Relaxed structures: R-3m Bi2Te2S(0001) on I4/mcm BaTe2(100)

4 cells of Bi2Te2S(0001) on 1 of BaTe2(100), with [10-10] along [010]; the film is strained by +5.0% and −2.3% in the plane and −1.7% along its normal. The learned potential PET-MAD placed the film on the substrate, for up to three pairs of terminations. DFT then relaxed up to 6 Å on each side of the interface, with the rest of the substrate held and the rest of the film rigid, and the same atoms of each slab alone.

The interface (14 Ba, 24 Bi, 12 S and 52 Te atoms), relaxed in r2SCAN+rVV10:
102
Lattice="7.2063 0 0 0 8.9406 0 0 0 67.2" pbc="T T F"
Te 2.488 0.007 7.098
Te 4.719 4.472 7.095
Ba 0 2.237 8.25
Ba 0.005 6.707 8.246
Te 2.7 4.472 9.002
Te 4.51 8.939 9.005
Te 0.953 -0.001 10.748
Te 6.254 4.476 10.749
Ba 3.601 2.234 11.72
Ba 3.602 6.705 11.721
Te 6.219 0 12.736
Te 0.987 4.47 12.736
Te 2.616 0 14.364
Te 4.59 4.47 14.364
Ba 0 2.235 15.352
Ba 0 6.705 15.352
Te 4.59 0 16.339
Te 2.616 4.47 16.339
Te 0.987 0 17.968
Te 6.219 4.47 17.968
Ba 3.603 2.235 18.955
Ba 3.603 6.705 18.955
Te 6.219 0 19.942
Te 0.987 4.47 19.942
Te 2.616 0 21.571
Te 4.59 4.47 21.571
Ba 0 2.235 22.558
Ba 0 6.705 22.558
Te 4.59 0 23.545
Te 2.616 4.47 23.545
Te 0.987 0 25.174
Te 6.219 4.47 25.174
Ba 3.604 2.237 26.184
Ba 3.604 6.703 26.185
Te 6.279 0.002 27.212
Te 0.92 4.47 27.228
Te 2.539 0 28.812
Te 4.723 4.468 28.767
Ba 0.009 2.228 29.78
Ba 0.004 6.714 29.776
Te 2.571 4.476 30.498
Te 4.652 0.005 30.613
Te 7.186 0.016 33.13
Te 7.126 4.483 33.12
Te 3.506 2.266 33.173
Te 3.505 6.702 33.172
Bi 2.463 0.015 34.93
Bi 5.977 2.236 34.915
Bi 2.416 4.485 34.912
Bi 5.977 6.73 34.916
S 4.892 0.012 36.576
S 4.881 4.489 36.572
S 1.189 2.206 36.685
S 1.188 6.761 36.684
Bi 0.103 0.013 38.338
Bi 3.706 2.248 38.338
Bi 0.103 4.483 38.338
Bi 3.706 6.718 38.338
Te 2.564 0.013 40.085
Te 6.167 2.249 40.085
Te 2.564 4.484 40.085
Te 6.167 6.719 40.085
Te 4.842 0.016 43.199
Te 1.239 2.251 43.199
Te 4.842 4.486 43.199
Te 1.239 6.721 43.199
Bi 0.1 0.013 44.944
Bi 3.703 2.248 44.944
Bi 0.1 4.484 44.944
Bi 3.703 6.719 44.944
S 2.501 0.017 46.653
S 6.104 2.252 46.653
S 2.501 4.487 46.653
S 6.104 6.723 46.653
Bi 4.907 0.013 48.362
Bi 1.304 2.248 48.362
Bi 4.907 4.483 48.362
Bi 1.304 6.718 48.362
Te 0.162 0.013 50.108
Te 3.765 2.249 50.108
Te 0.162 4.484 50.108
Te 3.765 6.719 50.108
Te 2.44 0.016 53.222
Te 6.043 2.251 53.222
Te 2.44 4.486 53.222
Te 6.043 6.721 53.222
Bi 4.904 0.013 54.967
Bi 1.301 2.248 54.967
Bi 4.904 4.484 54.967
Bi 1.301 6.719 54.967
S 0.164 0.02 56.667
S 3.767 2.255 56.667
S 0.164 4.49 56.667
S 3.767 6.725 56.667
Bi 2.602 0.018 58.391
Bi 6.205 2.253 58.391
Bi 2.602 4.488 58.391
Bi 6.205 6.723 58.391
Te 5.082 0.019 60.131
Te 1.479 2.254 60.131
Te 5.082 4.489 60.131
Te 1.479 6.725 60.131

The strained slab of R-3m Bi2Te2S(0001) alone (24 Bi, 12 S and 24 Te atoms), relaxed in r2SCAN+rVV10:
60
Lattice="7.2063 0 0 0 8.9406 0 0 0 40.32" pbc="T T F"
Te 7.135 0.014 6.683
Te 3.531 2.25 6.683
Te 7.135 4.485 6.68
Te 3.531 6.72 6.683
Bi 2.409 0.018 8.424
Bi 6.013 2.254 8.422
Bi 2.409 4.488 8.424
Bi 6.011 6.722 8.424
S 4.847 0.017 10.148
S 1.244 2.253 10.148
S 4.847 4.488 10.148
S 1.242 6.723 10.148
Bi 0.098 0.015 11.847
Bi 3.701 2.251 11.847
Bi 0.098 4.486 11.847
Bi 3.701 6.721 11.847
Te 2.559 0.016 13.593
Te 6.162 2.251 13.593
Te 2.559 4.486 13.593
Te 6.162 6.721 13.593
Te 4.837 0.018 16.707
Te 1.234 2.253 16.707
Te 4.837 4.488 16.707
Te 1.234 6.724 16.707
Bi 0.095 0.016 18.453
Bi 3.698 2.251 18.453
Bi 0.095 4.486 18.453
Bi 3.698 6.721 18.453
S 2.497 0.02 20.161
S 6.1 2.255 20.161
S 2.497 4.49 20.161
S 6.1 6.725 20.161
Bi 4.902 0.015 21.871
Bi 1.299 2.251 21.871
Bi 4.902 4.486 21.871
Bi 1.299 6.721 21.871
Te 0.157 0.016 23.617
Te 3.76 2.251 23.617
Te 0.157 4.486 23.617
Te 3.76 6.721 23.617
Te 2.435 0.018 26.731
Te 6.038 2.253 26.731
Te 2.435 4.488 26.731
Te 6.038 6.724 26.731
Bi 4.899 0.016 28.476
Bi 1.296 2.251 28.476
Bi 4.899 4.486 28.476
Bi 1.296 6.721 28.476
S 0.159 0.022 30.175
S 3.762 2.258 30.175
S 0.159 4.493 30.175
S 3.762 6.728 30.175
Bi 2.597 0.02 31.899
Bi 6.2 2.255 31.899
Bi 2.597 4.49 31.899
Bi 6.2 6.726 31.899
Te 5.078 0.022 33.64
Te 1.474 2.257 33.64
Te 5.078 4.492 33.64
Te 1.474 6.727 33.64
